Relaxed structures: R-3c ScBO3(10-14) on R-3m BaGeF6(01-12)

1 cell of ScBO3(10-14) on 1 of BaGeF6(01-12), with [1-210] along [01-1-1]; the film is strained by +1.0% and −2.9% in the plane and +1.1% along its normal. The learned potential PET-MAD placed the film on the substrate, for up to three pairs of terminations. DFT then relaxed up to 6 Å on each side of the interface, with the rest of the substrate held and the rest of the film rigid, and the same atoms of each slab alone.

The interface (14 B, 6 Ba, 36 F, 6 Ge, 42 O and 14 Sc atoms), relaxed in r2SCAN+rVV10:
118
Lattice="4.8121 0 0 0 7.2708 0 0 0 51.2" pbc="T T F"
F 2.987 7.266 6.596
F 0.084 1.364 7.642
F 0.079 5.893 7.643
Ge 3.819 7.266 8.122
Ba 1.457 3.631 8.361
F 2.65 1.253 8.828
F 2.65 6.013 8.836
F 3.799 3.633 9.671
F 4.565 7.268 9.793
F 0.846 2.394 10.758
F 0.845 4.873 10.755
Ba 2.1 0 11.261
Ge 4.5 3.634 11.356
F 3.338 2.392 11.91
F 3.338 4.878 11.908
F 4.441 0 12.775
F 0.419 3.635 12.995
F 1.523 1.254 13.837
F 1.523 6.017 13.837
Ge 0.364 0 14.424
Ba 2.77 3.635 14.424
F 4.017 1.254 15.011
F 4.017 6.017 15.011
F 0.309 3.635 15.854
F 1.099 0 16.073
F 2.204 2.381 16.915
F 2.204 4.889 16.915
Ba 3.451 0 17.503
Ge 1.045 3.635 17.503
F 4.698 2.381 18.09
F 4.698 4.889 18.09
F 0.99 0 18.932
F 1.78 3.635 19.151
F 2.733 1.367 20.018
F 2.964 6.163 20.055
Ge 1.686 0.038 20.596
Ba 4.171 3.611 20.592
F 0.338 1.121 21.112
F 0.707 5.925 21.19
F 1.753 3.146 22.115
F 2.321 0.245 22.294
F 3.238 5.081 22.606
F 3.914 2.787 23.315
Ge 2.455 3.797 23.641
Ba 4.631 7.22 23.644
F 0.978 4.743 23.885
F 1.901 2.373 24.649
F 3.16 4.861 24.991
O 1.027 6.83 25.959
O 4.162 2.789 26.251
O 3.612 0.119 26.629
B 0.173 0.21 26.817
Sc 2.477 1.954 26.855
B 0.043 3.744 26.892
O 1.432 3.793 26.872
Sc 2.444 5.604 26.91
O 4.2 4.719 27.656
O 0.747 0.996 27.787
O 3.113 2.242 28.847
O 1.743 5.875 28.852
Sc 0.018 1.3 29.696
O 1.053 3.118 29.69
B 2.43 3.103 29.677
Sc 0.01 4.927 29.67
B 2.415 6.742 29.687
O 3.79 6.753 29.667
O 1.714 0.306 30.522
O 3.132 3.949 30.507
O 4.111 1.556 31.67
O 0.715 5.192 31.669
Sc 2.413 0.581 32.507
O 1.372 2.398 32.508
B 4.804 2.398 32.508
Sc 2.411 4.217 32.507
B 0.019 6.034 32.508
O 3.452 6.033 32.506
O 4.112 3.244 33.343
O 0.711 6.879 33.344
O 3.121 0.862 34.499
O 1.705 4.497 34.501
O 1.046 1.703 35.337
B 2.425 1.704 35.338
Sc 0.007 3.522 35.337
B 2.398 5.339 35.339
O 3.778 5.339 35.339
Sc 0.005 7.157 35.338
O 3.117 2.549 36.175
O 1.706 6.185 36.174
O 4.111 0.167 37.332
O 0.715 3.803 37.33
O 1.372 1.009 38.169
B 4.804 1.009 38.169
Sc 2.411 2.828 38.169
B 0.019 4.645 38.169
O 3.452 4.644 38.167
Sc 2.413 6.463 38.168
O 4.112 1.855 39.005
O 0.711 5.49 39.005
O 1.71 3.093 40.156
O 3.114 6.73 40.155
O 1.042 0.299 40.991
B 2.413 0.305 40.975
Sc 0.028 2.132 41.005
B 2.409 3.939 40.974
O 3.779 3.935 40.99
Sc 4.794 5.768 41.006
O 3.106 1.168 41.798
O 1.717 4.803 41.798
O 0.663 2.36 42.979
O 4.163 5.994 42.983
Sc 2.484 1.457 43.729
Sc 2.339 5.091 43.727
B 0.067 3.269 43.867
O 3.489 3.309 43.944
O 1.335 6.943 43.947
B 4.758 6.905 43.868
O 3.951 0.435 44.592
O 0.873 4.068 44.594

The strained slab of R-3c ScBO3(10-14) alone (14 B, 42 O and 14 Sc atoms), relaxed in r2SCAN+rVV10:
70
Lattice="4.8121 0 0 0 7.2708 0 0 0 32" pbc="T T F"
O 3.94 2.962 6.754
O 0.87 6.598 6.754
O 3.481 0.085 7.399
O 1.329 3.721 7.399
B 0.06 0.127 7.476
B 4.75 3.763 7.476
Sc 2.472 1.936 7.602
Sc 2.338 5.572 7.603
O 0.649 1.043 8.36
O 4.161 4.678 8.36
O 3.096 2.227 9.536
O 1.713 5.862 9.536
Sc 0.019 1.266 10.333
O 1.035 3.098 10.349
Sc 4.791 4.902 10.333
O 3.775 6.733 10.349
B 2.407 3.09 10.363
B 2.403 6.726 10.363
O 1.702 0.304 11.182
O 3.108 3.938 11.182
O 4.104 1.545 12.333
O 0.708 5.182 12.331
Sc 2.406 0.571 13.169
O 1.365 2.388 13.171
B 4.798 2.388 13.171
Sc 2.404 4.206 13.17
B 0.012 6.023 13.17
O 3.445 6.023 13.168
O 4.105 3.233 14.006
O 0.704 6.869 14.007
O 3.114 0.852 15.162
O 1.698 4.486 15.164
O 1.039 1.693 15.999
B 2.418 1.693 16.001
Sc 0 3.512 16
B 2.392 5.329 16.001
O 3.771 5.329 16.001
Sc 4.81 7.147 16
O 3.11 2.539 16.837
O 1.699 6.174 16.837
O 4.104 0.156 17.994
O 0.708 3.793 17.993
O 1.365 0.999 18.832
B 4.798 0.999 18.832
Sc 2.404 2.817 18.831
B 0.012 4.634 18.832
O 3.445 4.634 18.83
Sc 2.406 6.453 18.831
O 4.105 1.844 19.667
O 0.704 5.479 19.668
O 1.703 3.083 20.818
O 3.107 6.72 20.817
B 2.406 0.294 21.637
B 2.402 3.929 21.637
O 1.035 0.289 21.654
Sc 0.021 2.122 21.667
O 3.772 3.925 21.653
Sc 4.787 5.758 21.669
O 3.099 1.158 22.461
O 1.71 4.792 22.46
O 0.656 2.349 23.642
O 4.156 5.983 23.645
Sc 2.477 1.447 24.391
Sc 2.332 5.081 24.389
B 0.06 3.259 24.529
B 4.751 6.894 24.53
O 3.482 3.299 24.607
O 1.329 6.933 24.61
O 3.944 0.425 25.254
O 0.866 4.058 25.257
